Relaxed structures from a DFT study of Pb on Cu's site at the top of the slip by 1/6[11-2] on (111) in Cu (Fm-3m)

They can include metastable forms and reference structures, such as a clean host or a free molecule. Learned potentials proposed many of the starting structures, and made any amorphous part.

A guest at one site (Cu131Pb), relaxed in r2SCAN with the slip held:
132
Lattice="7.5852 -4.3793 0 0 8.7586 0 -0.5942 -0.343 22.775" pbc="T T T"
Cu 6.319 -3.651 0.983
Cu 2.529 -1.458 0.98
Cu 5.059 -1.461 0.984
Cu 1.262 0.729 0.975
Cu 3.793 0.729 0.975
Cu 6.324 0.728 0.984
Cu 0.002 2.919 0.98
Cu 2.528 2.921 0.975
Cu 5.055 2.919 0.978
Cu 1.265 5.112 0.984
Cu 3.793 5.112 0.984
Cu -0.003 7.298 0.983
Cu 5.057 -2.919 3.046
Cu 1.261 -0.73 3.032
Cu 3.796 -0.729 3.033
Cu 6.33 -0.734 3.04
Cu -0.001 1.457 3.032
Cu 2.527 1.459 3.02
Cu 5.057 1.456 3.029
Cu 6.312 3.644 3.037
Cu 1.267 3.652 3.033
Cu 3.79 3.651 3.029
Cu 0.001 5.839 3.046
Cu 2.529 5.849 3.04
Cu 3.797 -2.178 5.106
Cu 6.328 -2.196 5.106
Cu -0.021 -0.012 5.075
Cu 2.528 -0.002 5.077
Cu 5.077 -0.011 5.079
Cu 1.263 2.19 5.077
Cu 3.792 2.189 5.072
Cu 6.313 2.18 5.098
Cu 0.013 4.377 5.106
Cu 2.529 4.403 5.079
Cu 5.045 4.378 5.098
Cu 1.262 6.578 5.106
Cu 1.211 0.699 7.083
Cu 3.843 0.703 7.085
Cu 2.53 2.977 7.085
Cu 6.299 -3.66 7.156
Cu 2.529 -1.453 7.173
Cu 5.073 -1.464 7.171
Cu 6.341 0.717 7.161
Cu 0.007 2.917 7.173
Cu 5.052 2.917 7.156
Cu 1.269 5.126 7.171
Cu 3.791 5.133 7.161
Cu -0.02 7.285 7.156
Cu 1.187 -0.825 9.248
Cu -0.121 1.441 9.248
Cu 5.175 1.472 9.245
Cu 6.316 3.647 9.239
Cu 3.862 3.746 9.245
Cu 5.048 -2.905 9.252
Cu 3.841 -0.801 9.277
Cu 6.325 -0.729 9.257
Pb 2.526 1.458 9.3
Cu 1.227 3.727 9.277
Cu 0.008 5.824 9.252
Cu 2.531 5.842 9.257
Cu 4.473 -1.824 11.418
Cu 6.988 -1.796 11.4
Cu 0.656 0.379 11.416
Cu 5.729 0.385 11.402
Cu 4.475 2.584 11.417
Cu 6.99 2.579 11.375
Cu 0.657 4.785 11.418
Cu 3.198 4.769 11.402
Cu 5.728 4.764 11.375
Cu 1.939 6.95 11.4
Cu 3.231 0.33 11.549
Cu 1.901 2.633 11.549
Cu 6.989 -3.255 13.46
Cu 3.197 -1.106 13.511
Cu 5.716 -1.065 13.471
Cu 1.927 1.112 13.515
Cu 4.473 1.128 13.504
Cu 6.986 1.13 13.469
Cu 0.641 3.322 13.511
Cu 3.213 3.31 13.504
Cu 5.74 3.314 13.464
Cu 1.936 5.483 13.471
Cu 4.472 5.485 13.469
Cu 0.676 7.68 13.46
Cu 5.727 -2.53 15.526
Cu 1.933 -0.35 15.545
Cu 4.459 -0.343 15.544
Cu 6.98 -0.333 15.539
Cu 0.663 1.849 15.545
Cu 5.73 1.855 15.538
Cu 1.933 4.033 15.544
Cu 4.471 4.035 15.538
Cu 6.998 4.04 15.522
Cu 0.673 6.225 15.526
Cu 3.201 6.211 15.539
Cu 3.198 1.846 15.555
Cu 4.463 -1.805 17.59
Cu 6.988 -1.799 17.591
Cu 0.67 0.387 17.593
Cu 3.197 0.385 17.599
Cu 5.724 0.39 17.595
Cu 1.932 2.576 17.599
Cu 4.464 2.577 17.597
Cu 6.994 2.579 17.586
Cu 0.668 4.768 17.59
Cu 3.2 4.762 17.595
Cu 5.731 4.767 17.586
Cu 1.935 6.951 17.591
Cu 6.991 -3.262 19.646
Cu 3.199 -1.075 19.647
Cu 5.727 -1.073 19.647
Cu 1.934 1.116 19.648
Cu 4.462 1.117 19.65
Cu 6.991 1.118 19.645
Cu 0.669 3.308 19.647
Cu 3.198 3.306 19.65
Cu 5.728 3.307 19.645
Cu 1.934 5.496 19.647
Cu 4.464 5.495 19.645
Cu 0.67 7.685 19.646
Cu 5.727 -2.533 21.702
Cu 1.934 -0.343 21.699
Cu 4.464 -0.344 21.702
Cu 6.991 -0.343 21.702
Cu 0.67 1.847 21.699
Cu 3.198 1.847 21.701
Cu 5.727 1.846 21.702
Cu 1.934 4.038 21.702
Cu 4.462 4.036 21.702
Cu 6.99 4.035 21.7
Cu 0.67 6.227 21.702
Cu 3.199 6.226 21.702

A guest at one site (Cu131Pb), relaxed in r2SCAN with the slip held:
132
Lattice="7.5852 -4.3793 0 0 8.7586 0 -0.5942 -0.343 22.775" pbc="T T T"
Cu 6.319 -3.653 0.964
Cu 2.532 -1.459 0.965
Cu 5.067 -1.466 0.973
Cu 1.264 0.73 0.952
Cu 3.794 0.726 0.964
Cu 6.321 0.73 0.981
Cu 0.003 2.923 0.965
Cu 2.526 2.923 0.964
Cu 5.046 2.913 0.972
Cu 1.264 5.121 0.973
Cu 3.793 5.109 0.981
Cu -0.004 7.299 0.964
Cu 5.065 -2.929 3.039
Cu 1.264 -0.732 3.005
Cu 3.816 -0.743 3.01
Cu 6.334 -0.731 3.04
Cu -0.002 1.46 3.005
Cu 2.529 1.46 3.004
Cu 5.049 1.45 3.038
Cu 3.78 3.647 3.038
Cu 6.298 3.636 3.008
Cu 1.264 3.676 3.01
Cu -0.004 5.85 3.039
Cu 2.533 5.851 3.04
Cu -0.054 -0.031 5.009
Cu 2.582 -0.031 5.01
Cu 1.264 2.251 5.01
Cu 3.812 -2.198 5.103
Cu 6.326 -2.191 5.104
Cu 5.074 -0.011 5.101
Cu 3.786 2.186 5.1
Cu 6.302 2.18 5.099
Cu 0.002 4.4 5.103
Cu 2.527 4.4 5.101
Cu 5.039 4.368 5.099
Cu 1.265 6.574 5.104
Cu 6.217 -3.648 7.187
Cu 2.579 -1.548 7.197
Cu 5.056 -1.457 7.193
Pb 1.266 0.731 7.21
Cu 3.896 0.73 7.192
Cu 6.322 0.727 7.187
Cu 5.056 2.919 7.182
Cu -0.051 3.008 7.197
Cu 2.58 3.009 7.192
Cu 1.266 5.108 7.193
Cu 3.791 5.111 7.187
Cu -0.051 7.208 7.187
Cu 5.03 -2.906 9.274
Cu 3.787 -0.722 9.288
Cu 6.303 -0.727 9.291
Cu 5.087 1.472 9.273
Cu 1.269 3.641 9.288
Cu 6.319 3.648 9.264
Cu 3.818 3.669 9.273
Cu -0.002 5.809 9.274
Cu 2.522 5.823 9.291
Cu 1.25 -0.796 9.396
Cu -0.064 1.48 9.396
Cu 2.606 1.505 9.39
Cu 4.465 -1.803 11.407
Cu 6.977 -1.775 11.449
Cu 3.195 0.367 11.443
Cu 5.721 0.399 11.406
Cu 1.915 2.584 11.443
Cu 4.452 2.57 11.394
Cu 7 2.581 11.384
Cu 0.671 4.768 11.407
Cu 3.206 4.755 11.406
Cu 5.735 4.772 11.384
Cu 1.951 6.93 11.449
Cu 0.677 0.391 11.453
Cu 5.73 3.308 13.448
Cu 6.985 -3.26 13.478
Cu 3.2 -1.078 13.487
Cu 5.717 -1.063 13.477
Cu 1.936 1.118 13.495
Cu 4.463 1.122 13.473
Cu 6.991 1.121 13.46
Cu 0.667 3.31 13.487
Cu 3.203 3.304 13.473
Cu 1.938 5.483 13.477
Cu 4.466 5.494 13.46
Cu 0.67 7.679 13.478
Cu 5.724 -2.529 15.525
Cu 1.933 -0.346 15.535
Cu 4.46 -0.339 15.532
Cu 6.988 -0.339 15.528
Cu 0.667 1.847 15.535
Cu 3.201 1.848 15.533
Cu 5.729 1.85 15.519
Cu 1.936 4.032 15.532
Cu 4.467 4.036 15.519
Cu 6.989 4.035 15.523
Cu 0.671 6.222 15.525
Cu 3.2 6.222 15.528
Cu 4.462 -1.803 17.582
Cu 6.989 -1.801 17.582
Cu 0.669 0.386 17.581
Cu 3.198 0.387 17.585
Cu 5.726 0.389 17.581
Cu 1.934 2.576 17.585
Cu 4.464 2.577 17.58
Cu 6.991 2.576 17.578
Cu 0.67 4.766 17.582
Cu 3.2 4.765 17.581
Cu 5.727 4.766 17.578
Cu 1.935 6.954 17.582
Cu 6.99 -3.262 19.632
Cu 3.2 -1.074 19.636
Cu 5.727 -1.072 19.636
Cu 1.934 1.116 19.634
Cu 4.462 1.117 19.636
Cu 6.991 1.118 19.636
Cu 0.67 3.308 19.636
Cu 3.198 3.306 19.636
Cu 5.726 3.306 19.634
Cu 1.935 5.496 19.636
Cu 4.463 5.495 19.636
Cu 0.67 7.685 19.632
Cu 5.729 -2.534 21.688
Cu 1.936 -0.344 21.684
Cu 4.466 -0.345 21.693
Cu 6.992 -0.34 21.693
Cu 0.67 1.849 21.684
Cu 3.196 1.845 21.688
Cu 5.723 1.846 21.693
Cu 1.934 4.04 21.693
Cu 4.46 4.034 21.693
Cu 6.989 4.035 21.683
Cu 0.67 6.229 21.688
Cu 3.202 6.225 21.693

A guest at one site (Cu131Pb), relaxed in r2SCAN with the slip held:
132
Lattice="7.5852 -4.3793 0 0 8.7586 0 -0.5942 -0.343 22.775" pbc="T T T"
Cu 6.319 -3.649 0.938
Cu 2.553 -1.474 0.943
Cu 1.265 0.731 0.938
Cu 0 2.947 0.943
Cu 5.033 2.906 0.943
Cu 0 7.297 0.938
Cu 5.069 -1.461 0.974
Cu 3.785 0.72 0.973
Cu 6.316 0.742 0.973
Cu 2.516 2.918 0.973
Cu 1.269 5.121 0.974
Cu 3.8 5.099 0.973
Cu 1.32 -0.763 2.94
Cu 0 1.525 2.94
Cu 6.265 3.617 2.94
Cu 5.061 -2.922 3.037
Cu 3.811 -0.742 3.036
Cu 6.322 -0.707 3.037
Cu 2.523 1.457 3.037
Cu 5.037 1.45 3.036
Cu 3.774 3.637 3.036
Cu 1.263 3.671 3.036
Cu 0 5.844 3.037
Cu 2.549 5.829 3.037
Cu 3.793 -2.189 5.127
Cu 6.269 -2.1 5.129
Pb 0 0 5.129
Cu 2.632 0 5.128
Cu 5.057 0 5.127
Cu 6.269 2.1 5.127
Cu 3.792 2.189 5.127
Cu 1.316 2.279 5.128
Cu 0 4.379 5.127
Cu 2.528 4.379 5.127
Cu 4.953 4.379 5.127
Cu 1.316 6.479 5.129
Cu 2.524 -1.457 7.218
Cu 5.036 -1.45 7.218
Cu 3.811 0.742 7.217
Cu 6.323 0.707 7.217
Cu 0 2.914 7.218
Cu 2.548 2.93 7.217
Cu 5.062 2.923 7.214
Cu 1.262 5.087 7.218
Cu 3.773 5.122 7.217
Cu 6.264 -3.616 7.316
Cu 1.322 0.763 7.317
Cu 0 7.233 7.316
Cu 5.031 -2.909 9.315
Cu 1.267 -0.728 9.318
Cu 3.787 -0.721 9.285
Cu 6.315 -0.744 9.281
Cu 0.003 1.461 9.318
Cu 2.559 1.478 9.313
Cu 5.07 1.461 9.276
Cu 1.269 3.64 9.285
Cu 6.318 3.648 9.317
Cu 3.8 3.66 9.276
Cu -0.004 5.811 9.315
Cu 2.513 5.841 9.281
Cu 4.457 -1.793 11.411
Cu 6.986 -1.799 11.412
Cu 0.67 0.387 11.425
Cu 3.196 0.384 11.412
Cu 5.729 0.389 11.396
Cu 1.931 2.576 11.412
Cu 4.463 2.577 11.391
Cu 6.995 2.574 11.415
Cu 0.675 4.757 11.411
Cu 3.201 4.767 11.396
Cu 5.727 4.771 11.415
Cu 1.935 6.949 11.412
Cu 6.99 -3.261 13.469
Cu 3.196 -1.072 13.467
Cu 5.725 -1.07 13.462
Cu 1.936 1.118 13.469
Cu 4.464 1.119 13.457
Cu 6.992 1.114 13.462
Cu 0.67 3.304 13.467
Cu 3.201 3.307 13.457
Cu 5.726 3.306 13.462
Cu 1.936 5.493 13.462
Cu 4.46 5.498 13.462
Cu 0.671 7.684 13.469
Cu 5.726 -2.532 15.517
Cu 1.934 -0.343 15.519
Cu 4.462 -0.342 15.516
Cu 6.991 -0.343 15.517
Cu 0.67 1.846 15.519
Cu 3.2 1.848 15.515
Cu 5.727 1.846 15.515
Cu 1.935 4.035 15.516
Cu 4.462 4.036 15.515
Cu 6.99 4.036 15.516
Cu 0.67 6.224 15.517
Cu 3.198 6.226 15.517
Cu 4.463 -1.803 17.571
Cu 6.991 -1.801 17.57
Cu 0.67 0.387 17.569
Cu 3.198 0.387 17.571
Cu 5.726 0.387 17.571
Cu 1.934 2.576 17.571
Cu 4.461 2.576 17.57
Cu 6.991 2.576 17.567
Cu 0.671 4.766 17.571
Cu 3.199 4.765 17.571
Cu 5.727 4.766 17.567
Cu 1.935 6.955 17.57
Cu 6.991 -3.261 19.618
Cu 3.201 -1.075 19.627
Cu 5.727 -1.07 19.627
Cu 1.932 1.116 19.622
Cu 4.459 1.116 19.627
Cu 6.991 1.119 19.622
Cu 0.67 3.31 19.627
Cu 3.196 3.304 19.627
Cu 5.725 3.305 19.618
Cu 1.937 5.495 19.627
Cu 4.465 5.495 19.622
Cu 0.672 7.685 19.618
Cu 5.729 -2.53 21.674
Cu 1.936 -0.347 21.673
Cu 4.463 -0.343 21.69
Cu 6.991 -0.331 21.682
Cu 0.668 1.85 21.673
Cu 3.188 1.841 21.681
Cu 5.723 1.847 21.673
Cu 1.934 4.036 21.69
Cu 4.461 4.032 21.673
Cu 6.991 4.036 21.661
Cu 0.674 6.227 21.674
Cu 3.209 6.22 21.682

A guest at one site (Cu131Pb), relaxed in r2SCAN with the slip held:
132
Lattice="7.5852 -4.3793 0 0 8.7586 0 -0.5942 -0.343 22.775" pbc="T T T"
Cu 5.057 -1.46 0.997
Cu 7.533 -1.369 0.997
Pb 1.264 0.73 0.997
Cu 3.897 0.73 0.997
Cu 6.321 0.73 0.997
Cu 7.533 2.829 0.997
Cu 5.057 2.92 0.997
Cu 2.58 3.01 0.997
Cu 1.264 5.109 0.997
Cu 3.793 5.109 0.997
Cu 6.217 5.109 0.997
Cu 2.581 7.208 0.997
Cu 5.038 -2.908 3.089
Cu 3.789 -0.728 3.088
Cu 6.301 -0.72 3.089
Cu 5.075 1.472 3.089
Cu 1.264 3.645 3.088
Cu 3.812 3.659 3.089
Cu 6.325 3.652 3.088
Cu 0.001 5.817 3.089
Cu 2.527 5.817 3.089
Cu 1.264 -0.795 3.184
Cu -0.056 1.493 3.184
Cu 2.585 1.492 3.184
Cu 3.781 -2.188 5.152
Cu 6.298 -2.176 5.181
Cu -0.002 -0.001 5.185
Cu 2.53 -0.001 5.185
Cu 5.049 0.009 5.152
Cu 1.264 2.192 5.185
Cu 3.816 2.203 5.181
Cu 6.332 2.191 5.152
Cu -0.005 4.368 5.152
Cu 2.533 4.368 5.152
Cu 5.064 4.388 5.152
Cu 1.264 6.542 5.181
Cu 6.319 -3.646 7.225
Cu 2.526 -1.463 7.224
Cu 5.047 -1.454 7.217
Cu 1.265 0.73 7.236
Cu 3.794 0.733 7.225
Cu 6.321 0.73 7.21
Cu -0.004 2.919 7.224
Cu 2.532 2.919 7.225
Cu 5.066 2.925 7.217
Cu 1.264 5.098 7.217
Cu 3.792 5.109 7.21
Cu 0.002 7.296 7.225
Cu 5.054 -2.918 9.273
Cu 1.264 -0.731 9.281
Cu 3.791 -0.729 9.277
Cu 6.318 -0.73 9.273
Cu -0.001 1.46 9.281
Cu 2.531 1.461 9.281
Cu 5.06 1.462 9.272
Cu 1.264 3.647 9.277
Cu 3.796 3.651 9.272
Cu 6.323 3.65 9.277
Cu 0 5.836 9.273
Cu 2.527 5.837 9.273
Cu 4.463 -1.803 11.386
Cu 6.99 -1.801 11.386
Cu 0.67 0.387 11.387
Cu 3.199 0.386 11.387
Cu 5.726 0.387 11.385
Cu 1.934 2.577 11.387
Cu 4.462 2.576 11.385
Cu 6.991 2.576 11.385
Cu 0.67 4.767 11.386
Cu 3.198 4.766 11.385
Cu 5.726 4.767 11.385
Cu 1.936 6.954 11.386
Cu 6.991 -3.263 13.438
Cu 3.2 -1.074 13.441
Cu 5.727 -1.073 13.441
Cu 1.935 1.117 13.439
Cu 4.463 1.117 13.441
Cu 6.99 1.117 13.441
Cu 0.67 3.308 13.441
Cu 3.198 3.306 13.441
Cu 5.726 3.306 13.44
Cu 1.934 5.496 13.441
Cu 4.463 5.495 13.441
Cu 0.67 7.685 13.438
Cu 5.729 -2.534 15.492
Cu 1.936 -0.344 15.488
Cu 4.465 -0.345 15.496
Cu 6.991 -0.34 15.496
Cu 0.67 1.848 15.488
Cu 3.197 1.846 15.492
Cu 5.724 1.846 15.496
Cu 1.934 4.039 15.496
Cu 4.46 4.034 15.496
Cu 6.989 4.035 15.488
Cu 0.67 6.228 15.492
Cu 3.201 6.225 15.496
Cu 6.993 -1.8 17.543
Cu 0.67 0.387 17.532
Cu 3.2 0.384 17.543
Cu 1.932 2.579 17.543
Cu 6.987 2.577 17.543
Cu 5.725 4.763 17.543
Cu 1.938 6.956 17.543
Cu 4.472 -1.808 17.551
Cu 5.727 0.387 17.558
Cu 4.453 2.571 17.551
Cu 0.67 4.777 17.551
Cu 3.199 4.766 17.558
Cu 6.989 -3.262 19.584
Cu 3.222 -1.086 19.588
Cu 5.738 -1.074 19.617
Cu 1.936 1.118 19.583
Cu 4.455 1.108 19.616
Cu 6.987 1.128 19.617
Cu 0.67 3.333 19.588
Cu 3.187 3.305 19.616
Cu 5.704 3.293 19.587
Cu 1.939 5.507 19.617
Cu 4.47 5.487 19.617
Cu 0.67 7.683 19.584
Cu 1.991 -0.376 21.585
Cu 0.67 1.912 21.585
Cu 6.935 4.004 21.585
Cu 5.731 -2.535 21.681
Cu 4.481 -0.355 21.68
Cu 6.992 -0.321 21.68
Cu 3.194 1.844 21.681
Cu 5.707 1.837 21.68
Cu 4.444 4.024 21.68
Cu 1.933 4.058 21.68
Cu 0.67 6.23 21.681
Cu 3.218 6.216 21.68

A guest at one site (Cu131Pb), relaxed in r2SCAN with the slip held:
132
Lattice="7.5852 -4.3793 0 0 8.7586 0 -0.5942 -0.343 22.775" pbc="T T T"
Cu 6.34 -3.64 1.024
Cu 2.529 -1.482 1.023
Cu 5.056 -1.482 1.023
Cu 1.268 0.732 1.023
Cu 6.317 0.732 1.023
Cu -0.018 2.931 1.023
Cu 1.245 5.119 1.023
Cu 3.792 5.105 1.023
Cu 0.018 7.311 1.024
Cu 3.793 0.665 1.118
Cu 2.472 2.952 1.118
Cu 5.113 2.952 1.118
Cu 5.061 -2.93 3.087
Cu 3.792 -0.757 3.116
Cu 1.276 -0.728 3.087
Cu 6.309 -0.728 3.087
Cu 0.007 1.469 3.087
Cu 2.527 1.459 3.12
Cu 5.059 1.459 3.12
Cu 1.241 3.663 3.116
Cu 3.793 3.652 3.12
Cu 6.344 3.663 3.116
Cu -0.007 5.848 3.087
Cu 2.524 5.828 3.087
Cu 6.321 -2.19 5.145
Cu 1.264 6.569 5.145
Cu 3.792 -2.201 5.153
Cu 0.01 0.005 5.153
Cu 2.53 -0.003 5.16
Cu 5.055 -0.003 5.16
Cu 1.263 2.193 5.16
Cu 3.793 2.19 5.171
Cu 6.323 2.193 5.16
Cu -0.01 4.385 5.153
Cu 2.525 4.379 5.16
Cu 5.061 4.379 5.16
Cu 6.324 -3.648 7.206
Cu 2.529 -1.463 7.207
Cu 5.056 -1.462 7.206
Cu 1.266 0.731 7.211
Cu 3.793 0.728 7.214
Cu 6.319 0.731 7.211
Cu -0.002 2.921 7.207
Cu 2.527 2.92 7.214
Cu 5.059 2.921 7.214
Cu 1.262 5.11 7.206
Cu 3.793 5.107 7.211
Cu 0.002 7.301 7.206
Cu 5.057 -2.92 9.263
Cu 1.265 -0.73 9.264
Cu 3.793 -0.731 9.264
Cu 6.321 -0.73 9.263
Cu 0 1.46 9.264
Cu 2.528 1.459 9.265
Cu 5.057 1.46 9.266
Cu 3.792 3.65 9.266
Cu 1.263 3.65 9.264
Cu 6.323 3.65 9.264
Cu 0 5.839 9.263
Cu 2.528 5.839 9.263
Cu 4.463 -1.803 11.375
Cu 6.991 -1.803 11.375
Cu 0.668 0.386 11.374
Cu 3.199 0.387 11.372
Cu 5.728 0.386 11.374
Cu 1.934 2.577 11.372
Cu 4.463 2.577 11.373
Cu 6.991 2.576 11.374
Cu 0.67 4.766 11.375
Cu 3.198 4.768 11.374
Cu 5.726 4.766 11.374
Cu 1.934 6.956 11.375
Cu 6.989 -3.264 13.432
Cu 3.198 -1.071 13.428
Cu 5.729 -1.074 13.432
Cu 1.932 1.116 13.424
Cu 4.464 1.116 13.424
Cu 6.993 1.115 13.432
Cu 0.672 3.305 13.428
Cu 3.198 3.308 13.424
Cu 5.725 3.305 13.427
Cu 1.935 5.499 13.432
Cu 4.462 5.499 13.432
Cu 0.667 7.685 13.432
Cu 5.727 -2.532 15.493
Cu 1.93 -0.343 15.478
Cu 4.466 -0.342 15.478
Cu 7.001 -0.348 15.486
Cu 0.668 1.843 15.478
Cu 3.198 1.846 15.467
Cu 5.728 1.843 15.478
Cu 1.936 4.039 15.478
Cu 4.461 4.039 15.478
Cu 6.981 4.031 15.485
Cu 0.67 6.226 15.493
Cu 3.199 6.237 15.486
Cu 0.647 0.373 17.522
Cu 3.198 0.385 17.519
Cu 5.75 0.374 17.522
Cu 1.932 2.577 17.519
Cu 4.464 2.577 17.518
Cu 3.199 4.793 17.522
Cu 4.467 -1.792 17.552
Cu 6.998 -1.812 17.551
Cu 6.984 2.567 17.551
Cu 0.682 4.765 17.552
Cu 5.715 4.764 17.551
Cu 1.93 6.967 17.551
Cu 1.878 1.084 19.52
Cu 4.519 1.084 19.52
Cu 3.198 3.372 19.52
Cu 6.973 -3.275 19.615
Cu 3.199 -1.069 19.615
Cu 5.746 -1.083 19.615
Cu 7.009 1.105 19.615
Cu 0.674 3.304 19.615
Cu 5.723 3.304 19.615
Cu 1.935 5.518 19.615
Cu 4.462 5.518 19.615
Cu 0.651 7.676 19.615
Cu 5.727 -2.533 21.707
Cu 1.882 -0.433 21.706
Cu 4.515 -0.434 21.707
Cu 6.991 -0.343 21.707
Cu 0.566 1.847 21.706
Pb 3.198 1.847 21.707
Cu 5.831 1.847 21.707
Cu 6.991 4.036 21.707
Cu 1.882 4.127 21.707
Cu 4.515 4.126 21.707
Cu 0.67 6.226 21.707
Cu 3.198 6.226 21.707
